Relaxed structures from a DFT study of the intrinsic stacking fault on (111) in a random zinc-blende Zn0.667Be0.333Se alloy

They can include metastable forms and reference structures, such as a clean host or a free molecule. Learned potentials proposed many of the starting structures, and made any amorphous part.

The alloy (Be24Se72Zn48), relaxed in r2SCAN:
144
Lattice="11.6601 -6.732 0 0 13.464 0 -1.9434 1.122 19.0682" pbc="T T T"
Zn 0.038 9.027 0.329
Zn 5.802 -1.215 0.434
Zn 9.708 -1.14 0.363
Zn 7.795 2.362 0.36
Zn 1.999 5.64 0.389
Be 5.872 5.722 0.414
Be 9.673 5.664 0.428
Be 3.954 8.946 0.359
Zn 1.901 12.27 0.403
Zn 11.596 -4.544 0.489
Zn 3.875 2.294 0.454
Be 7.695 8.899 0.471
Se 5.947 5.727 2.694
Se 9.709 5.81 2.736
Se 3.942 9.046 2.657
Se 9.745 -1.17 2.796
Se 7.794 2.274 2.79
Se 1.978 5.409 2.836
Se 7.622 8.932 2.755
Se 0.015 8.962 2.761
Se 1.774 12.372 2.842
Se 5.777 -1.266 2.867
Se 0.105 2.136 2.932
Se 3.796 2.275 2.882
Be 7.778 6.795 3.487
Be 5.766 10.055 3.538
Zn 9.682 -3.473 3.57
Zn 7.76 -0.027 3.581
Be 1.941 3.269 3.631
Zn 5.823 3.45 3.564
Zn 9.751 3.498 3.573
Zn 0.064 6.689 3.627
Zn 3.89 6.763 3.564
Be -0.022 13.454 3.621
Zn 3.81 -0.037 3.666
Zn 1.958 10.092 3.666
Se 7.764 6.788 5.752
Se 5.63 10.164 5.817
Se 1.953 3.162 5.884
Se 0.105 13.345 5.928
Se 9.682 -3.4 5.992
Se 7.788 0.051 6.001
Se 5.846 3.407 5.987
Se 9.878 3.498 6.007
Se 3.697 6.823 6.011
Se 3.739 -0.093 6.104
Se 0.143 6.777 6.057
Se 1.919 10.089 6.129
Zn 7.661 -2.262 6.716
Be 1.89 1.047 6.724
Zn 5.782 7.876 6.685
Be 3.807 11.197 6.73
Zn 5.757 1.114 6.806
Zn 9.79 1.192 6.786
Zn 0.051 4.427 6.754
Zn 3.822 4.497 6.762
Zn 7.826 4.576 6.775
Zn 9.777 7.767 6.789
Be 1.903 7.924 6.838
Be 0.054 11.228 6.798
Se 1.838 1.18 9.001
Se 3.894 11.206 8.965
Se 7.77 -2.284 9.141
Se 5.843 7.722 9.124
Se 1.792 7.925 9.116
Se -0.115 11.172 9.092
Se 5.862 1.163 9.232
Se 9.835 1.202 9.21
Se 0.032 4.293 9.181
Se 4.008 4.57 9.192
Se 7.806 4.682 9.219
Se 9.863 7.732 9.266
Zn 1.913 12.342 9.846
Zn 9.77 -1.136 9.916
Be 0.041 2.17 9.923
Be 5.863 5.629 9.906
Be -0.029 9.046 9.913
Zn 3.875 8.955 9.889
Zn 5.808 -1.142 9.993
Zn 3.827 2.262 9.976
Zn 7.843 2.363 9.995
Zn 1.937 5.617 9.957
Be 9.755 5.575 9.952
Zn 7.812 8.891 9.958
Se 5.801 5.604 12.147
Se 0.132 2.254 12.204
Se 9.759 5.478 12.221
Se -0.078 9.08 12.205
Se 2.102 -1.063 12.295
Se 9.733 -1.112 12.336
Se 3.988 9.057 12.328
Se 5.73 -1.163 12.436
Se 3.804 2.157 12.428
Se 7.907 2.329 12.426
Se 1.936 5.476 12.387
Se 7.658 9.031 12.379
Zn 7.78 6.681 13.045
Zn 9.758 -3.412 13.067
Be 5.809 -3.341 13.115
Be 3.894 -0.016 13.119
Be 1.956 3.309 13.082
Zn 5.823 3.378 13.128
Be 9.76 3.389 13.132
Zn 0.027 6.812 13.149
Zn 3.88 6.754 13.107
Zn 1.94 10.115 13.114
Zn 0.043 13.428 13.072
Zn 7.76 0.007 13.162
Se 1.947 3.358 15.33
Se 3.93 -0.02 15.361
Se 5.838 10.08 15.353
Se 9.743 -3.434 15.492
Se 9.738 3.39 15.484
Se 7.732 6.572 15.48
Se 3.719 6.869 15.542
Se 0.001 13.247 15.515
Se 7.962 0.074 15.585
Se 5.953 3.497 15.566
Se 0.016 6.931 15.601
Se 1.811 10.028 15.558
Zn 1.938 1.084 16.231
Zn 0.018 4.557 16.229
Zn 7.776 -2.26 16.32
Zn 5.883 1.159 16.257
Be 9.775 1.225 16.276
Be 7.844 4.503 16.284
Zn 3.865 4.562 16.296
Zn 9.7 7.736 16.296
Zn 5.813 7.84 16.342
Be -0.01 11.124 16.283
Zn 3.859 11.167 16.269
Be 1.906 7.929 16.361
Se 9.727 1.139 18.532
Se 7.81 4.678 18.579
Se 0.18 11.123 18.562
Se 1.928 1.132 18.671
Se 5.778 1.161 18.683
Se -0.064 4.474 18.654
Se 3.853 4.712 18.74
Se 9.572 7.759 18.723
Se 2.081 7.933 18.666
Se 3.91 11.051 18.724
Se 7.584 -2.369 18.765
Se 5.838 7.867 18.804

The alloy (Be24Se72Zn48), relaxed in r2SCAN:
144
Lattice="11.6601 -6.732 0 0 13.464 0 0 -2.244 19.0634" pbc="T T T"
Zn 1.978 5.69 0.347
Zn 11.636 -4.519 0.415
Zn 5.809 -1.067 0.444
Zn 9.735 -0.999 0.362
Be 11.617 2.332 0.358
Be 7.85 2.357 0.407
Be 9.641 5.508 0.435
Be 5.9 5.597 0.406
Zn 3.815 8.939 0.368
Zn 7.753 8.89 0.446
Zn 3.951 2.239 0.466
Zn 1.89 12.253 0.453
Se 7.919 2.359 2.687
Se 9.566 5.554 2.732
Se 5.886 5.689 2.691
Se 0.001 9.195 2.686
Se 9.745 -1.093 2.791
Se 0.02 2.189 2.839
Se 1.958 5.606 2.779
Se 3.705 9.018 2.813
Se 7.721 -4.629 2.876
Se 2.054 -1.236 2.905
Se 5.742 -1.089 2.876
Se 3.931 2.03 2.894
Be 9.738 3.432 3.476
Be 7.718 6.69 3.545
Zn 11.626 -6.86 3.563
Zn 9.697 -3.387 3.602
Be 3.887 -0.111 3.643
Zn 7.773 0.083 3.558
Zn 2.006 3.327 3.637
Zn 5.86 3.393 3.57
Zn 0.033 6.889 3.56
Be 1.919 10.094 3.604
Zn 5.744 -3.403 3.655
Zn 3.897 6.745 3.671
Se 9.715 3.423 5.744
Se 7.583 6.798 5.823
Se 3.895 -0.215 5.891
Se 2.047 9.978 5.918
Se 11.629 -6.773 5.987
Se 9.732 -3.313 6.017
Se 7.787 0.04 5.981
Se 5.65 3.459 6.018
Se 0.161 6.87 5.998
Se 5.679 -3.463 6.096
Se 2.09 3.413 6.066
Se 3.866 6.729 6.132
Zn 9.614 -5.631 6.723
Be 3.831 -2.327 6.725
Zn 7.737 4.511 6.689
Be 5.755 7.832 6.733
Zn 7.693 -2.253 6.802
Zn 1.992 1.06 6.753
Zn 5.764 1.13 6.76
Zn 9.768 1.211 6.765
Zn 0.078 4.565 6.784
Be 3.852 4.561 6.839
Be 1.997 7.865 6.795
Zn 0.063 11.129 6.791
Se 3.778 -2.191 9.001
Se 5.839 7.843 8.97
Se 9.715 -5.653 9.15
Se 7.789 4.362 9.129
Se 3.738 4.564 9.117
Se 1.829 7.807 9.09
Se 7.799 -2.205 9.228
Se 1.97 0.927 9.181
Se 5.95 1.208 9.19
Se 9.749 1.318 9.207
Se 0.121 4.567 9.209
Se 0.146 11.099 9.266
Be 1.984 -1.196 9.923
Zn 0.052 2.231 9.927
Be 7.81 2.267 9.899
Zn 5.819 5.594 9.9
Be 1.916 5.681 9.913
Be 0.037 8.941 9.944
Zn 3.856 8.974 9.854
Zn 7.755 -4.509 9.999
Zn 5.766 -1.101 9.968
Zn 9.783 -1.003 9.972
Zn 3.876 2.252 9.952
Zn 9.758 5.523 9.975
Se 7.753 2.239 12.139
Se 2.08 -1.113 12.203
Se 1.865 5.711 12.206
Se 0.042 8.84 12.209
Se 0.006 2.244 12.349
Se 5.924 5.688 12.343
Se 4.049 9.032 12.306
Se 7.679 -4.532 12.443
Se 5.746 -1.206 12.417
Se 9.846 -1.039 12.4
Se 3.867 2.11 12.382
Se 9.603 5.654 12.398
Be 5.846 -3.372 13.114
Zn 0.049 -0.059 13.08
Be 3.902 -0.052 13.082
Zn 7.767 0.011 13.103
Zn 9.732 3.3 13.063
Zn 5.823 3.372 13.088
Zn 3.873 6.749 13.14
Be 7.751 6.749 13.13
Be 0.033 6.75 13.105
Zn 1.983 10.06 13.064
Zn 9.701 -3.345 13.171
Zn 1.954 3.443 13.157
Se 3.901 -0.002 15.333
Se 5.888 -3.36 15.353
Se 11.653 0.024 15.445
Se 7.777 6.707 15.368
Se 0.045 -0.086 15.507
Se 7.899 0.134 15.537
Se 9.695 3.174 15.504
Se 5.658 3.462 15.518
Se 1.927 9.879 15.504
Se 9.898 -3.248 15.598
Se 1.932 3.564 15.611
Se 3.725 6.662 15.59
Zn 3.871 -2.288 16.194
Zn 1.975 1.19 16.25
Zn 5.783 7.829 16.235
Zn 9.742 -5.598 16.253
Zn 7.82 -2.17 16.302
Be 9.775 1.093 16.31
Zn 5.834 1.168 16.334
Zn 7.752 4.432 16.295
Be 3.85 4.527 16.328
Be 0.051 4.642 16.3
Be 1.856 7.76 16.267
Zn 11.643 4.354 16.353
Se 1.793 7.767 18.543
Se 3.817 -2.253 18.624
Se 9.73 1.128 18.648
Se 4.073 4.408 18.588
Se 0.025 4.708 18.586
Se 9.676 -5.572 18.682
Se 7.737 -2.018 18.74
Se 1.965 1.121 18.68
Se 7.793 4.323 18.742
Se 5.821 7.867 18.674
Se 5.965 1.196 18.795
Se 11.475 4.36 18.789

The alloy (Be24Se72Zn48), relaxed in r2SCAN:
144
Lattice="11.6601 -6.732 0 0 13.464 0 1.9434 1.122 19.0702" pbc="T T T"
Zn 11.66 2.346 0.324
Zn 1.909 5.602 0.349
Zn 3.905 9.015 0.334
Zn 5.774 -1.174 0.44
Zn 9.729 -1.195 0.387
Zn 7.791 2.311 0.392
Zn 5.873 5.612 0.414
Be 9.783 5.68 0.413
Be 7.864 8.946 0.448
Be 1.905 12.393 0.417
Be 11.589 -4.569 0.467
Zn 3.817 2.171 0.502
Se 9.849 5.694 2.693
Se 7.845 9.04 2.719
Se 1.948 12.537 2.729
Se 11.516 -4.541 2.753
Se 9.678 -1.264 2.835
Se 7.69 2.283 2.838
Se 11.673 2.261 2.754
Se 1.959 5.563 2.782
Se 3.896 8.957 2.77
Se 5.66 -1.086 2.869
Se 3.992 2.13 2.939
Se 5.86 5.402 2.857
Be 9.672 -3.402 3.548
Be 11.674 6.783 3.482
Be 3.864 -0.011 3.636
Zn 7.715 -0.026 3.643
Zn 11.643 -0.026 3.583
Zn 1.909 3.261 3.564
Be 5.836 3.262 3.625
Zn 9.712 3.426 3.567
Zn 3.938 6.684 3.629
Zn 7.793 6.736 3.573
Zn 1.965 10.222 3.561
Zn 5.84 10.09 3.676
Se 11.651 6.788 5.748
Se 9.528 -3.292 5.821
Se 3.991 -0.119 5.937
Se 5.852 3.155 5.879
Se 11.679 0.056 6
Se 1.914 3.336 5.987
Se 9.735 3.4 5.986
Se 7.589 6.818 6.019
Se 2.102 10.23 5.999
Se 7.633 -0.092 6.089
Se 4.031 6.776 6.057
Se 5.807 10.088 6.137
Be 7.698 -2.263 6.727
Zn 11.558 -2.256 6.719
Be 5.784 1.043 6.72
Zn 3.948 4.425 6.745
Zn 9.672 7.881 6.686
Zn 2.001 1.038 6.785
Zn 9.644 1.11 6.81
Zn 7.715 4.492 6.769
Zn 11.713 4.576 6.771
Zn 2.022 7.928 6.786
Be 5.792 7.922 6.841
Be 3.939 11.226 6.8
Se 7.779 -2.255 8.964
Se 5.727 1.178 8.995
Se 11.654 -2.282 9.142
Se 9.725 7.728 9.127
Se 5.678 7.927 9.122
Se 3.768 11.171 9.094
Se 9.746 1.165 9.235
Se 3.921 4.297 9.172
Se 7.897 4.571 9.199
Se 11.689 4.684 9.214
Se 2.064 7.936 9.21
Se 2.086 1.002 9.26
Zn 5.798 -1.122 9.845
Be 3.927 2.173 9.906
Zn 1.997 5.596 9.908
Be 9.752 5.636 9.911
Be 3.859 9.047 9.922
Zn 7.758 8.961 9.902
Be 1.976 12.307 9.947
Zn 11.698 -4.573 9.958
Zn 9.692 -1.14 9.995
Zn 7.71 2.264 9.979
Zn 11.731 2.364 9.988
Zn 5.824 5.618 9.963
Se 4.016 2.261 12.18
Se 9.698 5.612 12.154
Se 3.813 9.079 12.22
Se 1.981 12.209 12.213
Se 5.988 -1.059 12.296
Se 1.952 5.616 12.326
Se 7.865 9.065 12.344
Se 11.543 -4.432 12.378
Se 9.61 -1.157 12.437
Se 7.683 2.166 12.43
Se 11.799 2.328 12.418
Se 5.825 5.481 12.394
Zn 3.922 -0.025 13.039
Be 9.697 -3.336 13.115
Be 7.774 -0.003 13.122
Zn 1.988 3.317 13.054
Be 5.824 3.312 13.08
Zn 9.716 3.376 13.111
Zn 11.678 6.688 13.065
Zn 3.9 6.8 13.149
Zn 7.776 6.757 13.115
Be 1.987 10.123 13.132
Zn 5.818 10.131 13.149
Zn 11.643 0.008 13.157
Se 9.735 -3.376 15.349
Se 5.79 3.351 15.33
Se 7.803 0 15.366
Se 3.862 -0.188 15.473
Se 1.978 3.29 15.477
Se 9.85 3.491 15.545
Se 11.649 6.589 15.507
Se 1.956 10.133 15.487
Se 11.837 0.077 15.579
Se 3.871 6.902 15.599
Se 7.616 6.863 15.55
Se 5.676 10.059 15.602
Zn 5.793 1.078 16.234
Zn 7.74 4.522 16.226
Zn 7.763 -2.278 16.261
Zn 11.69 -2.26 16.302
Zn 9.765 1.163 16.269
Zn 3.877 4.537 16.316
Be 11.721 4.51 16.285
Zn 9.717 7.85 16.341
Be 5.756 7.914 16.308
Be 1.983 7.966 16.274
Be 3.833 11.197 16.292
Zn 1.949 1.031 16.371
Se 1.913 7.915 18.53
Se 11.652 4.698 18.577
Se 5.836 7.851 18.553
Se 3.903 11.406 18.582
Se 7.978 -2.343 18.703
Se 5.69 1.029 18.68
Se 9.692 1.121 18.701
Se 7.688 4.458 18.651
Se 11.682 -2.423 18.752
Se 1.954 1.121 18.821
Se 3.71 4.367 18.767
Se 9.868 7.922 18.801

The alloy (Be24Se72Zn48), relaxed in r2SCAN:
144
Lattice="11.6601 -6.732 0 0 13.464 0 0 -2.244 19.0653" pbc="T T T"
Zn 11.659 -2.26 0.346
Zn 1.972 7.935 0.334
Zn 7.769 -2.35 0.413
Zn 1.913 1.057 0.441
Zn 9.73 1.219 0.351
Be 11.584 4.466 0.384
Zn 3.969 4.57 0.361
Be 7.853 4.554 0.413
Be 5.875 7.804 0.384
Zn 3.801 11.167 0.392
Zn 5.829 1.14 0.459
Be 9.649 7.746 0.458
Se 9.608 -5.713 2.719
Se 7.901 4.539 2.727
Se 5.935 7.772 2.664
Se 0.008 11.04 2.699
Se 7.715 -2.24 2.831
Se 9.685 1.298 2.797
Se 0.006 4.538 2.787
Se 3.89 4.556 2.777
Se 2.003 8.031 2.783
Se 3.718 -2.214 2.85
Se 2.025 1.024 2.88
Se 5.647 1.061 2.885
Zn 11.625 -6.859 3.529
Be 9.745 3.424 3.506
Be 7.754 6.709 3.492
Zn 5.731 -3.42 3.606
Zn 9.702 -3.412 3.564
Be 3.836 -0.085 3.625
Zn 7.743 0.059 3.599
Zn 1.975 3.352 3.624
Zn 5.857 3.41 3.597
Zn 0.021 6.855 3.59
Be 1.916 10.105 3.591
Zn 3.917 6.802 3.672
Se 9.709 3.443 5.777
Se 7.578 6.824 5.788
Se 3.905 -0.215 5.883
Se 2.047 9.994 5.915
Se 11.638 -6.77 5.963
Se 9.746 -3.337 5.99
Se 7.798 0.022 6.019
Se 5.651 3.462 6.044
Se 0.155 6.86 6.024
Se 5.675 -3.468 6.062
Se 2.092 3.413 6.059
Se 3.857 6.747 6.133
Zn 9.618 -5.646 6.716
Be 3.835 -2.322 6.718
Zn 2.001 1.06 6.746
Zn 7.729 4.543 6.699
Be 5.753 7.841 6.721
Zn 7.703 -2.285 6.79
Zn 5.773 1.127 6.774
Zn 9.768 1.221 6.786
Zn 0.075 4.548 6.794
Be 3.849 4.569 6.838
Be 1.99 7.876 6.799
Zn 0.066 11.143 6.801
Se 3.787 -2.189 8.993
Se 5.84 7.844 8.96
Se 9.72 -5.657 9.141
Se 7.784 4.37 9.14
Se 3.733 4.57 9.117
Se 1.824 7.813 9.093
Se 7.804 -2.216 9.218
Se 1.978 0.93 9.173
Se 5.953 1.206 9.203
Se 9.747 1.321 9.227
Se 0.118 4.563 9.214
Se 0.15 11.104 9.272
Zn 3.858 8.976 9.844
Be 1.992 -1.191 9.917
Zn 0.057 2.225 9.921
Be 7.807 2.272 9.915
Zn 5.812 5.6 9.906
Be 1.911 5.684 9.914
Zn 7.757 -4.516 9.992
Zn 5.776 -1.108 9.968
Zn 9.78 -1.007 9.979
Zn 3.88 2.258 9.953
Zn 9.759 5.525 9.978
Be 0.035 8.945 9.955
Se 2.086 -1.103 12.194
Se 7.75 2.245 12.158
Se 1.86 5.717 12.206
Se 0.037 8.846 12.22
Se 0.017 2.244 12.342
Se 5.916 5.698 12.35
Se 4.042 9.041 12.295
Se 7.676 -4.534 12.435
Se 5.753 -1.21 12.419
Se 9.848 -1.048 12.408
Se 3.879 2.117 12.383
Se 9.603 5.665 12.399
Be 5.842 -3.383 13.111
Zn 0.054 -0.056 13.077
Be 3.911 -0.049 13.075
Zn 7.773 0.007 13.112
Zn 9.729 3.316 13.071
Zn 1.964 3.447 13.149
Zn 5.824 3.387 13.113
Be 0.029 6.752 13.118
Zn 3.863 6.766 13.136
Be 7.747 6.757 13.129
Zn 1.979 10.075 13.057
Zn 9.705 -3.364 13.165
Se 3.913 0.001 15.324
Se 5.876 -3.39 15.351
Se 7.772 6.716 15.368
Se 0.058 -0.085 15.504
Se 11.646 0.02 15.464
Se 7.914 0.106 15.549
Se 9.687 3.205 15.511
Se 5.655 3.488 15.547
Se 1.915 9.916 15.495
Se 9.904 -3.304 15.591
Se 1.949 3.564 15.601
Se 3.696 6.7 15.584
Zn 3.879 -2.282 16.185
Zn 1.986 1.193 16.235
Zn 9.746 -5.644 16.292
Zn 7.826 -2.221 16.264
Be 9.774 1.123 16.292
Zn 5.852 1.172 16.298
Zn 7.75 4.463 16.328
Be 0.049 4.595 16.273
Be 3.834 4.582 16.322
Be 1.833 7.811 16.265
Zn 5.772 7.802 16.262
Zn 11.64 4.377 16.382
Se 0.012 4.517 18.524
Se 1.743 7.961 18.528
Se 3.898 -2.26 18.61
Se 9.711 1.281 18.595
Se 4.013 4.605 18.576
Se 9.721 -5.846 18.728
Se 7.778 -2.291 18.689
Se 2.013 1.1 18.659
Se 6.022 1.208 18.742
Se 5.793 7.683 18.709
Se 11.508 4.394 18.829
Se 7.77 4.476 18.783

The alloy (Be24Se72Zn48), relaxed in r2SCAN:
144
Lattice="11.6601 -6.732 0 0 13.464 0 1.9434 1.122 19.0708" pbc="T T T"
Zn 9.713 1.2 0.324
Zn 1.957 7.919 0.32
Zn 7.783 -2.356 0.431
Zn 11.622 -2.275 0.374
Be 7.791 4.534 0.394
Be 11.566 4.547 0.36
Zn 3.984 4.551 0.427
Be 5.859 7.837 0.353
Zn 3.836 11.202 0.353
Zn 1.898 1.057 0.454
Zn 5.823 1.155 0.453
Be 9.689 7.79 0.484
Se 11.628 4.639 2.648
Se 5.827 7.893 2.606
Se 7.624 4.412 2.683
Se 11.554 -2.345 2.827
Se 9.675 1.13 2.762
Se 1.955 7.884 2.761
Se 9.827 7.896 2.774
Se 3.941 11.379 2.803
Se 7.89 -2.331 2.857
Se 1.963 0.94 2.899
Se 5.676 1.151 2.889
Se 3.984 4.397 2.866
Zn 9.695 3.43 3.523
Zn 7.765 6.733 3.526
Be 11.666 6.743 3.518
Be 9.71 -3.407 3.588
Zn 7.708 -0.015 3.641
Zn 11.643 -0.024 3.575
Zn 1.933 3.275 3.594
Be 5.817 3.296 3.577
Zn 3.944 6.727 3.591
Zn 1.938 10.207 3.557
Be 3.883 -0.016 3.654
Zn 5.833 10.097 3.663
Se 11.64 6.776 5.786
Se 9.541 -3.294 5.86
Se 5.87 3.164 5.851
Se 4.011 -0.115 5.951
Se 11.689 0.041 5.999
Se 1.94 3.335 6.017
Se 9.737 3.394 5.954
Se 4.038 6.787 6.029
Se 7.578 6.818 5.986
Se 2.089 10.227 6
Se 7.634 -0.095 6.088
Se 5.797 10.089 6.128
Be 7.697 -2.266 6.731
Zn 11.577 -2.265 6.745
Be 5.798 1.055 6.723
Zn 3.977 4.438 6.744
Zn 9.656 7.869 6.703
Zn 2.005 1.029 6.798
Zn 9.653 1.107 6.793
Zn 7.727 4.5 6.754
Zn 11.7 4.56 6.79
Zn 2.025 7.922 6.783
Be 5.791 7.925 6.829
Be 3.933 11.225 6.8
Se 7.774 -2.254 8.967
Se 5.733 1.186 8.995
Se 9.721 7.727 9.142
Se 5.68 7.929 9.11
Se 3.765 11.171 9.093
Se 11.665 -2.284 9.164
Se 9.751 1.161 9.22
Se 3.933 4.3 9.172
Se 7.903 4.572 9.185
Se 11.688 4.678 9.227
Se 2.069 7.93 9.206
Se 2.091 1 9.272
Zn 5.793 -1.118 9.843
Be 3.934 2.176 9.912
Zn 2.011 5.596 9.92
Be 9.749 5.633 9.916
Be 3.859 9.046 9.916
Zn 7.752 8.964 9.907
Zn 11.699 -4.577 9.974
Zn 9.694 -1.142 9.99
Zn 7.721 2.265 9.968
Zn 11.733 2.354 9.985
Zn 5.834 5.623 9.954
Be 1.976 12.306 9.956
Se 4.027 2.261 12.188
Se 9.689 5.605 12.159
Se 3.804 9.08 12.212
Se 1.976 12.209 12.225
Se 5.98 -1.059 12.294
Se 1.963 5.616 12.339
Se 7.854 9.066 12.35
Se 11.546 -4.437 12.397
Se 9.615 -1.168 12.432
Se 7.693 2.161 12.418
Se 11.795 2.317 12.412
Se 5.827 5.487 12.383
Be 9.689 -3.346 13.123
Zn 3.919 -0.025 13.058
Be 7.779 -0.013 13.103
Zn 1.998 3.316 13.065
Be 5.846 3.322 13.068
Zn 9.719 3.369 13.114
Zn 11.666 6.678 13.075
Zn 7.771 6.758 13.12
Be 1.974 10.117 13.128
Zn 5.802 10.132 13.149
Zn 11.644 0 13.16
Zn 3.911 6.81 13.156
Se 7.81 -0.016 15.339
Se 5.84 3.376 15.314
Se 9.715 -3.388 15.361
Se 3.856 -0.183 15.497
Se 2.009 3.302 15.49
Se 11.621 6.57 15.517
Se 1.93 10.119 15.483
Se 11.84 0.067 15.584
Se 9.857 3.471 15.551
Se 3.893 6.928 15.608
Se 7.608 6.868 15.554
Se 5.637 10.065 15.6
Zn 7.721 -2.286 16.24
Zn 5.816 1.097 16.175
Zn 11.686 -2.274 16.267
Zn 1.916 1.03 16.34
Zn 9.759 1.142 16.262
Zn 7.784 4.54 16.259
Be 11.712 4.491 16.311
Zn 3.929 4.566 16.274
Be 5.777 7.939 16.335
Be 1.988 7.954 16.277
Be 3.776 11.181 16.293
Zn 9.701 7.837 16.37
Se 1.943 7.863 18.523
Se 5.83 1.141 18.598
Se 11.641 4.652 18.62
Se 5.953 7.952 18.592
Se 3.687 11.341 18.567
Se 11.656 -2.475 18.697
Se 9.697 1.062 18.687
Se 3.95 4.482 18.708
Se 7.937 4.567 18.691
Se 7.752 11.07 18.679
Se 13.445 7.805 18.775
Se 9.725 7.857 18.836

The alloy (Be24Se72Zn48), relaxed in r2SCAN:
144
Lattice="11.6601 -6.732 0 0 13.464 0 -1.9434 1.122 19.068" pbc="T T T"
Zn 9.736 1.209 0.337
Zn 1.955 7.927 0.29
Zn 7.758 -2.357 0.448
Zn 1.864 1.088 0.437
Zn 5.844 1.157 0.405
Zn 0.019 4.459 0.385
Be 11.59 4.546 0.352
Zn 3.938 4.556 0.435
Be 7.827 4.589 0.381
Be 5.879 7.839 0.423
Zn 3.837 11.154 0.362
Be 9.683 7.747 0.471
Se 0.058 11.37 2.648
Se 7.762 4.646 2.663
Se 1.946 7.905 2.719
Se 5.935 7.896 2.736
Se 5.774 1.129 2.825
Se 9.732 1.152 2.779
Se 0.087 4.397 2.842
Se 9.73 7.677 2.754
Se 3.988 11.135 2.806
Se 7.661 -2.358 2.878
Se 1.788 1.152 2.88
Se 3.721 4.433 2.866
Zn 9.749 3.486 3.534
Be 7.791 6.76 3.479
Zn 9.716 -3.486 3.575
Zn 3.799 -0.034 3.649
Zn 7.759 -0.025 3.59
Be 1.899 3.292 3.613
Zn 5.83 3.436 3.562
Zn 0.045 6.712 3.615
Zn 3.898 6.77 3.595
Be 5.803 10.049 3.573
Be -0.019 13.435 3.563
Zn 1.928 10.14 3.658
Se 7.76 6.788 5.756
Se 5.637 10.17 5.849
Se 1.965 3.153 5.875
Se 0.112 13.337 5.894
Se 9.712 -3.413 6
Se 7.804 0.036 6.013
Se 5.863 3.394 5.989
Se 9.873 3.497 5.98
Se 3.699 6.826 6.04
Se 3.739 -0.098 6.095
Se 0.149 6.776 6.051
Se 1.9 10.102 6.123
Zn 7.686 -2.279 6.731
Be 1.891 1.041 6.714
Zn 5.786 7.878 6.71
Be 3.801 11.198 6.734
Zn 5.765 1.099 6.801
Zn 9.799 1.196 6.783
Zn 0.073 4.429 6.759
Zn 3.836 4.49 6.762
Zn 7.831 4.576 6.78
Zn 9.787 7.75 6.784
Be 1.899 7.932 6.839
Be 0.042 11.232 6.789
Se 1.836 1.177 8.991
Se 3.886 11.206 8.969
Se 5.84 7.725 9.147
Se 1.789 7.934 9.118
Se -0.125 11.175 9.086
Se 7.776 -2.289 9.154
Se 5.859 1.156 9.227
Se 9.837 1.205 9.206
Se 0.038 4.299 9.181
Se 4.011 4.567 9.194
Se 7.804 4.681 9.221
Se 9.865 7.73 9.262
Zn 1.904 12.342 9.844
Zn 9.776 -1.132 9.916
Be 0.044 2.173 9.914
Be 5.863 5.628 9.915
Zn 3.868 8.961 9.91
Be -0.032 9.052 9.915
Zn 5.807 -1.148 9.991
Zn 3.826 2.257 9.969
Zn 7.839 2.358 9.985
Zn 1.943 5.623 9.956
Be 9.75 5.575 9.953
Zn 7.818 8.886 9.971
Se 0.139 2.262 12.191
Se 9.752 5.478 12.22
Se 5.803 5.601 12.159
Se -0.083 9.084 12.208
Se 2.096 -1.062 12.295
Se 9.738 -1.114 12.336
Se 5.728 -1.167 12.435
Se 3.808 2.155 12.419
Se 7.904 2.318 12.414
Se 1.94 5.482 12.386
Se 7.66 9.026 12.393
Se 3.974 9.063 12.354
Zn 9.766 -3.414 13.062
Be 5.81 -3.341 13.124
Be 3.891 -0.014 13.113
Be 1.966 3.314 13.074
Zn 5.829 3.369 13.125
Be 9.745 3.386 13.124
Zn 7.78 6.677 13.068
Zn 0.027 6.816 13.149
Zn 3.883 6.754 13.117
Zn 1.918 10.128 13.145
Zn 0.036 13.439 13.052
Zn 7.76 -0.002 13.16
Se 1.966 3.365 15.321
Se 3.919 -0.016 15.354
Se 5.841 10.089 15.362
Se 9.768 -3.429 15.486
Se 9.7 3.387 15.475
Se 7.728 6.569 15.508
Se -0.027 13.282 15.489
Se 7.958 0.058 15.583
Se 5.964 3.472 15.565
Se 0.012 6.939 15.601
Se 3.715 6.866 15.552
Se 1.751 10.063 15.596
Zn 1.923 1.091 16.212
Zn 0.043 4.568 16.217
Zn 3.836 11.167 16.236
Zn 7.803 -2.271 16.318
Zn 5.882 1.136 16.261
Be 9.762 1.22 16.27
Zn 3.895 4.55 16.294
Be 7.827 4.491 16.308
Zn 5.806 7.847 16.34
Zn 9.689 7.757 16.318
Be 1.9 7.945 16.347
Be -0.112 11.182 16.275
Se 9.721 1.127 18.513
Se -0.198 11.341 18.539
Se 1.929 1.122 18.644
Se 0.071 4.477 18.636
Se 7.767 4.659 18.619
Se 2.083 7.961 18.616
Se 5.839 1.058 18.684
Se 4.052 4.602 18.733
Se 3.871 11.046 18.674
Se 7.783 -2.469 18.763
Se 9.557 7.795 18.751
Se 5.831 7.879 18.797
